Relaxed structures: F-43m CuCl(110) on Pna21 CdP2(100)

3 cells of CuCl(110) on 2 of CdP2(100), with [001] along [001]; the film is strained by −3.0% and −4.4% in the plane and +4.6% along its normal. The learned potential PET-MAD placed the film on the substrate, for up to three pairs of terminations. DFT then relaxed up to 6 Å on each side of the interface, with the rest of the substrate held and the rest of the film rigid, and the same atoms of each slab alone.

The interface (16 Cd, 36 Cl, 36 Cu and 32 P atoms), relaxed in r2SCAN+rVV10:
120
Lattice="5.1701 0 0 0 10.8047 0 0 0 56" pbc="T T F"
P 4.522 2.499 7.314
P 4.522 7.901 7.314
Cd 2.795 0.645 7.599
Cd 2.795 6.047 7.599
P 3.411 3.843 8.607
P 3.411 9.245 8.607
P 0.71 1.497 8.758
P 0.71 6.899 8.758
P 1.788 3.017 9.865
P 1.788 8.42 9.865
Cd 0.014 4.845 10.205
Cd 0.014 10.248 10.205
Cd 2.588 2.16 12.098
Cd 2.588 7.562 12.098
P 4.375 0.318 12.433
P 4.375 5.72 12.433
P 3.357 4.176 13.557
P 3.357 9.579 13.557
P 0.772 1.226 13.681
P 0.772 6.628 13.681
P 1.79 5.085 14.805
P 1.79 10.487 14.805
Cd 0.003 3.242 15.14
Cd 0.003 8.645 15.14
Cd 2.588 0.541 17.058
Cd 2.588 5.944 17.058
P 4.375 2.384 17.393
P 4.375 7.786 17.393
P 3.357 3.927 18.517
P 3.357 9.33 18.517
P 0.772 1.475 18.641
P 0.772 6.878 18.641
P 1.79 3.019 19.765
P 1.79 8.421 19.765
Cd 0.003 4.861 20.1
Cd 0.003 10.264 20.1
Cd 2.605 7.501 21.983
Cd 2.53 2.223 22.063
P 4.353 0.418 22.307
P 4.388 5.646 22.35
P 3.259 9.637 23.303
P 0.753 1.256 23.634
P 3.395 4.172 23.582
P 0.759 6.593 23.576
Cd 5.154 8.698 24.723
P 1.774 10.469 24.705
P 2.022 5.35 24.836
Cd 0.047 3.226 25.188
Cu 3.115 6.821 26.08
Cu 2.553 0.012 26.689
Cu 1.926 4.323 26.798
Cl 3.926 1.796 27.024
Cl 3.973 8.735 27.036
Cl 4.205 5.125 27.322
Cl 1.686 7.064 28.431
Cl 1.329 10.574 28.698
Cu 0.009 1.656 28.904
Cl 1.391 3.498 28.864
Cu 0.108 5.79 29.348
Cu 0.151 8.476 29.254
Cu 2.016 7.119 30.634
Cu 2.312 10.661 30.704
Cl 3.929 1.578 30.815
Cu 2.546 3.399 30.81
Cl 3.797 5.344 30.923
Cl 3.827 8.837 30.854
Cu 5.061 1.659 32.774
Cl 1.34 3.46 32.776
Cu 5.061 5.261 32.774
Cl 1.34 7.061 32.776
Cu 5.061 8.862 32.774
Cl 1.34 10.663 32.776
Cl 3.925 1.659 34.747
Cu 2.477 3.46 34.745
Cl 3.925 5.261 34.747
Cu 2.477 7.062 34.745
Cl 3.925 8.862 34.747
Cu 2.477 10.663 34.745
Cu 5.061 1.659 36.715
Cl 1.34 3.46 36.717
Cu 5.061 5.261 36.715
Cl 1.34 7.061 36.717
Cu 5.061 8.862 36.715
Cl 1.34 10.663 36.717
Cl 3.925 1.659 38.688
Cu 2.477 3.46 38.686
Cl 3.925 5.261 38.688
Cu 2.477 7.062 38.686
Cl 3.925 8.862 38.688
Cu 2.477 10.663 38.686
Cu 5.061 1.659 40.657
Cl 1.34 3.46 40.658
Cu 5.061 5.261 40.657
Cl 1.34 7.061 40.658
Cu 5.061 8.862 40.657
Cl 1.34 10.663 40.658
Cl 3.925 1.659 42.629
Cu 2.477 3.46 42.627
Cl 3.925 5.261 42.629
Cu 2.477 7.062 42.627
Cl 3.925 8.862 42.629
Cu 2.477 10.663 42.627
Cl 1.101 3.46 44.398
Cl 1.101 7.062 44.398
Cl 1.101 10.664 44.398
Cu 4.995 1.653 45.007
Cu 4.995 5.254 45.007
Cu 4.995 8.856 45.007
Cl 3.332 1.682 46.465
Cl 3.332 5.283 46.465
Cl 3.332 8.885 46.465
Cu 1.661 3.483 46.589
Cu 1.661 7.084 46.589
Cu 1.661 10.686 46.589
Cu 0.094 1.673 47.597
Cu 0.094 5.274 47.597
Cu 0.094 8.876 47.597
Cl 0.944 3.476 48.708
Cl 0.944 7.078 48.708
Cl 0.944 10.68 48.708

The strained slab of F-43m CuCl(110) alone (36 Cl and 36 Cu atoms), relaxed in r2SCAN+rVV10:
72
Lattice="5.1701 0 0 0 10.8047 0 0 0 35.84" pbc="T T F"
Cl 3.502 1.674 6.912
Cl 3.502 5.275 6.91
Cl 3.501 8.879 6.911
Cu 2.64 3.476 8.023
Cu 2.641 7.077 8.02
Cu 2.64 10.68 8.026
Cu 4.174 1.68 9.043
Cu 4.174 5.281 9.042
Cu 4.173 8.881 9.042
Cl 0.711 3.477 9.143
Cl 0.712 7.078 9.142
Cl 0.71 10.68 9.144
Cu 2.367 3.446 10.625
Cu 2.371 7.048 10.621
Cu 2.364 10.649 10.63
Cl 3.674 1.651 11.233
Cl 3.675 5.253 11.232
Cl 3.675 8.855 11.232
Cu 5.053 1.655 12.996
Cl 1.331 3.456 12.998
Cu 5.053 5.256 12.996
Cl 1.331 7.057 12.998
Cu 5.053 8.858 12.996
Cl 1.331 10.659 12.998
Cl 3.916 1.655 14.968
Cu 2.468 3.456 14.967
Cl 3.916 5.256 14.968
Cu 2.468 7.057 14.967
Cl 3.916 8.858 14.968
Cu 2.468 10.659 14.967
Cu 5.053 1.655 16.937
Cl 1.331 3.456 16.939
Cu 5.053 5.256 16.937
Cl 1.331 7.057 16.939
Cu 5.053 8.858 16.937
Cl 1.331 10.659 16.939
Cl 3.916 1.655 18.91
Cu 2.468 3.456 18.908
Cl 3.916 5.256 18.91
Cu 2.468 7.057 18.908
Cl 3.916 8.858 18.91
Cu 2.468 10.659 18.908
Cu 5.053 1.655 20.878
Cl 1.331 3.456 20.88
Cu 5.053 5.256 20.878
Cl 1.331 7.057 20.88
Cu 5.053 8.858 20.878
Cl 1.331 10.659 20.88
Cu 2.468 3.456 22.849
Cu 2.468 7.057 22.849
Cu 2.468 10.659 22.849
Cl 3.916 1.655 22.851
Cl 3.916 5.256 22.851
Cl 3.916 8.858 22.851
Cl 1.093 3.456 24.62
Cl 1.093 7.057 24.62
Cl 1.093 10.659 24.62
Cu 4.986 1.648 25.228
Cu 4.986 5.25 25.228
Cu 4.986 8.851 25.228
Cl 3.324 1.677 26.686
Cl 3.324 5.279 26.686
Cl 3.324 8.88 26.686
Cu 1.652 3.478 26.811
Cu 1.652 7.08 26.811
Cu 1.652 10.681 26.811
Cu 0.085 1.668 27.819
Cu 0.085 5.27 27.819
Cu 0.085 8.871 27.819
Cl 0.935 3.472 28.929
Cl 0.935 7.073 28.929
Cl 0.935 10.675 28.929
